Relaxed structures: P63/mmc MoS2(0001) on Pm-3m TlCl(110)

10 cells of MoS2(0001) on 4 of TlCl(110), with [1-100] along [1-10]; the film is strained by −2.4% and −4.3% in the plane and +2.2% along its normal. The learned potential PET-MAD placed the film on the substrate, for up to three pairs of terminations. DFT then relaxed up to 6 Å on each side of the interface, with the rest of the substrate held and the rest of the film rigid, and the same atoms of each slab alone.

The interface (28 Cl, 40 Mo, 80 S and 28 Tl atoms), relaxed in r2SCAN+rVV10:
176
Lattice="0 5.3686 0 -15.1848 0 0 0 0 56" pbc="T T F"
Tl -11.399 5.367 7.308
Tl -7.603 5.367 7.308
Tl -3.807 5.367 7.308
Tl -0.011 5.367 7.308
Cl -13.296 2.689 7.376
Cl -9.5 2.689 7.376
Cl -5.704 2.689 7.376
Cl -1.908 2.689 7.376
Cl -13.289 0 9.935
Cl -9.493 0 9.935
Cl -5.697 0 9.935
Cl -1.9 0 9.935
Tl -15.181 2.684 9.991
Tl -11.385 2.684 9.991
Tl -7.589 2.684 9.991
Tl -3.793 2.684 9.991
Tl -11.389 0 12.742
Tl -7.592 0 12.742
Tl -3.796 0 12.742
Tl 0 0 12.742
Cl -13.287 2.684 12.742
Cl -9.491 2.684 12.742
Cl -5.694 2.684 12.742
Cl -1.898 2.684 12.742
Cl -13.287 0 15.426
Cl -9.491 0 15.426
Cl -5.694 0 15.426
Cl -1.898 0 15.426
Tl -11.389 2.684 15.426
Tl -7.592 2.684 15.426
Tl -3.796 2.684 15.426
Tl 0 2.684 15.426
Tl -11.389 0 18.11
Tl -7.592 0 18.11
Tl -3.796 0 18.11
Tl 0 0 18.11
Cl -13.287 2.684 18.11
Cl -9.491 2.684 18.11
Cl -5.694 2.684 18.11
Cl -1.898 2.684 18.11
Tl -3.8 2.73 20.85
Cl -9.492 0.003 20.878
Cl -5.695 0.034 20.877
Cl -1.9 0.031 20.877
Tl -11.392 2.666 20.853
Tl -7.596 2.699 20.851
Tl -0.004 2.691 20.851
Cl -13.288 5.368 20.878
Cl -13.288 2.678 23.438
Cl -9.489 2.685 23.438
Cl -5.693 2.759 23.428
Cl -1.9 2.753 23.429
Tl -15.182 0.003 23.491
Tl -7.59 0.018 23.49
Tl -3.794 0.086 23.494
Tl -11.387 5.317 23.492
S -14.468 1.403 26.697
S -11.429 1.41 26.696
S -8.391 1.402 26.697
S -5.355 1.39 26.695
S -2.32 1.391 26.695
S -12.948 4.099 26.694
S -9.911 4.098 26.694
S -6.875 4.085 26.694
S -3.837 4.078 26.693
S -0.8 4.087 26.694
Mo -12.948 0.507 28.29
Mo -9.911 0.507 28.29
Mo -6.874 0.498 28.291
Mo -3.837 0.494 28.29
Mo -0.8 0.499 28.291
Mo -14.465 3.19 28.284
Mo -11.43 3.195 28.284
Mo -8.394 3.188 28.283
Mo -5.356 3.179 28.282
Mo -2.318 3.18 28.282
S -14.467 1.407 29.879
S -11.43 1.412 29.879
S -8.392 1.407 29.88
S -5.355 1.399 29.88
S -2.32 1.4 29.88
S -12.948 4.091 29.878
S -9.911 4.091 29.878
S -6.873 4.082 29.877
S -3.837 4.077 29.876
S -0.801 4.083 29.877
S -12.947 0.496 32.997
S -9.91 0.496 32.997
S -6.873 0.496 32.997
S -3.836 0.496 32.997
S -0.799 0.496 32.997
S -14.465 3.181 32.997
S -11.428 3.181 32.997
S -8.391 3.181 32.997
S -5.354 3.181 32.997
S -2.317 3.181 32.997
Mo -14.465 1.397 34.587
Mo -11.428 1.397 34.587
Mo -8.391 1.397 34.587
Mo -5.354 1.397 34.587
Mo -2.317 1.397 34.587
Mo -12.947 4.081 34.587
Mo -9.91 4.081 34.587
Mo -6.873 4.081 34.587
Mo -3.836 4.081 34.587
Mo -0.799 4.081 34.587
S -12.946 0.497 36.176
S -9.909 0.497 36.176
S -6.872 0.497 36.176
S -3.835 0.497 36.176
S -0.798 0.497 36.176
S -14.465 3.181 36.176
S -11.428 3.181 36.176
S -8.391 3.181 36.176
S -5.354 3.181 36.176
S -2.317 3.181 36.176
S -14.467 1.393 39.337
S -11.43 1.393 39.337
S -8.393 1.393 39.337
S -5.356 1.393 39.337
S -2.319 1.393 39.337
S -12.948 4.077 39.337
S -9.911 4.077 39.337
S -6.874 4.077 39.337
S -3.837 4.077 39.337
S -0.801 4.077 39.337
Mo -12.949 0.492 40.926
Mo -9.912 0.492 40.926
Mo -6.875 0.492 40.926
Mo -3.838 0.492 40.926
Mo -0.801 0.492 40.926
Mo -14.467 3.177 40.926
Mo -11.43 3.177 40.926
Mo -8.393 3.177 40.926
Mo -5.356 3.177 40.926
Mo -2.319 3.177 40.926
S -14.467 1.393 42.516
S -11.43 1.393 42.516
S -8.393 1.393 42.516
S -5.356 1.393 42.516
S -2.319 1.393 42.516
S -12.948 4.078 42.516
S -9.911 4.078 42.516
S -6.874 4.078 42.516
S -3.837 4.078 42.516
S -0.8 4.078 42.516
S -12.962 0.476 45.551
S -9.925 0.476 45.551
S -6.888 0.476 45.551
S -3.851 0.476 45.551
S -0.814 0.476 45.551
S -14.48 3.16 45.551
S -11.443 3.16 45.551
S -8.406 3.16 45.551
S -5.369 3.16 45.551
S -2.332 3.16 45.551
Mo -14.48 1.375 47.141
Mo -11.443 1.375 47.141
Mo -8.406 1.375 47.141
Mo -5.37 1.375 47.141
Mo -2.332 1.375 47.141
Mo -12.962 4.06 47.141
Mo -9.925 4.06 47.141
Mo -6.888 4.06 47.141
Mo -3.851 4.06 47.141
Mo -0.814 4.06 47.141
S -12.96 0.477 48.731
S -9.924 0.477 48.731
S -6.887 0.477 48.731
S -3.85 0.477 48.731
S -0.813 0.477 48.731
S -14.479 3.161 48.731
S -11.442 3.161 48.731
S -8.405 3.161 48.731
S -5.368 3.161 48.731
S -2.331 3.161 48.731

The strained slab of P63/mmc MoS2(0001) alone (40 Mo and 80 S atoms), relaxed in r2SCAN+rVV10:
120
Lattice="0 5.3686 0 -15.1848 0 0 0 0 35.84" pbc="T T F"
S -14.467 1.417 6.945
S -11.43 1.417 6.945
S -8.393 1.417 6.945
S -5.356 1.417 6.947
S -2.319 1.417 6.946
S -12.949 4.101 6.945
S -9.912 4.101 6.945
S -6.875 4.102 6.945
S -3.837 4.102 6.946
S -0.801 4.101 6.946
Mo -12.95 0.515 8.534
Mo -9.913 0.515 8.535
Mo -6.875 0.516 8.535
Mo -3.839 0.515 8.536
Mo -0.802 0.515 8.535
Mo -14.468 3.2 8.535
Mo -11.431 3.2 8.535
Mo -8.394 3.2 8.535
Mo -5.357 3.2 8.536
Mo -2.32 3.2 8.536
S -14.467 1.419 10.124
S -11.431 1.418 10.124
S -8.394 1.419 10.124
S -5.357 1.419 10.125
S -2.319 1.419 10.124
S -12.949 4.103 10.124
S -9.912 4.103 10.124
S -6.875 4.103 10.124
S -3.838 4.103 10.125
S -0.801 4.103 10.125
S -12.958 0.496 13.161
S -9.921 0.496 13.161
S -6.884 0.496 13.161
S -3.847 0.496 13.161
S -0.81 0.496 13.161
S -14.476 3.18 13.161
S -11.439 3.18 13.161
S -8.402 3.18 13.161
S -5.365 3.18 13.161
S -2.328 3.18 13.161
Mo -14.476 1.396 14.751
Mo -11.439 1.396 14.751
Mo -8.402 1.396 14.751
Mo -5.365 1.396 14.751
Mo -2.328 1.396 14.751
Mo -12.958 4.08 14.751
Mo -9.921 4.08 14.751
Mo -6.884 4.08 14.751
Mo -3.847 4.08 14.751
Mo -0.81 4.08 14.751
S -12.957 0.496 16.34
S -9.92 0.496 16.34
S -6.883 0.496 16.34
S -3.846 0.496 16.34
S -0.809 0.496 16.34
S -14.476 3.18 16.34
S -11.439 3.18 16.34
S -8.402 3.18 16.34
S -5.365 3.18 16.34
S -2.328 3.18 16.34
S -14.478 1.392 19.501
S -11.441 1.392 19.501
S -8.404 1.392 19.501
S -5.367 1.392 19.501
S -2.33 1.392 19.501
S -12.96 4.077 19.501
S -9.922 4.077 19.501
S -6.886 4.077 19.501
S -3.849 4.077 19.501
S -0.812 4.077 19.501
Mo -12.96 0.492 21.09
Mo -9.923 0.492 21.09
Mo -6.886 0.492 21.09
Mo -3.849 0.492 21.09
Mo -0.812 0.492 21.09
Mo -14.478 3.176 21.09
Mo -11.441 3.176 21.09
Mo -8.404 3.176 21.09
Mo -5.367 3.176 21.09
Mo -2.33 3.176 21.09
S -14.478 1.393 22.68
S -11.441 1.393 22.68
S -8.404 1.393 22.68
S -5.367 1.393 22.68
S -2.33 1.393 22.68
S -12.959 4.077 22.68
S -9.922 4.077 22.68
S -6.885 4.077 22.68
S -3.848 4.077 22.68
S -0.811 4.077 22.68
S -12.973 0.475 25.715
S -9.936 0.475 25.715
S -6.899 0.475 25.715
S -3.862 0.475 25.715
S -0.825 0.475 25.715
S -14.491 3.16 25.715
S -11.454 3.16 25.715
S -8.417 3.16 25.715
S -5.38 3.16 25.715
S -2.343 3.16 25.715
Mo -14.491 1.375 27.305
Mo -11.454 1.375 27.305
Mo -8.417 1.375 27.305
Mo -5.381 1.375 27.305
Mo -2.344 1.375 27.305
Mo -12.973 4.059 27.305
Mo -9.936 4.059 27.305
Mo -6.899 4.059 27.305
Mo -3.862 4.059 27.305
Mo -0.825 4.059 27.305
S -12.972 0.476 28.895
S -9.935 0.476 28.895
S -6.898 0.476 28.895
S -3.861 0.476 28.895
S -0.824 0.476 28.895
S -14.49 3.161 28.895
S -11.453 3.161 28.895
S -8.416 3.161 28.895
S -5.379 3.161 28.895
S -2.342 3.161 28.895
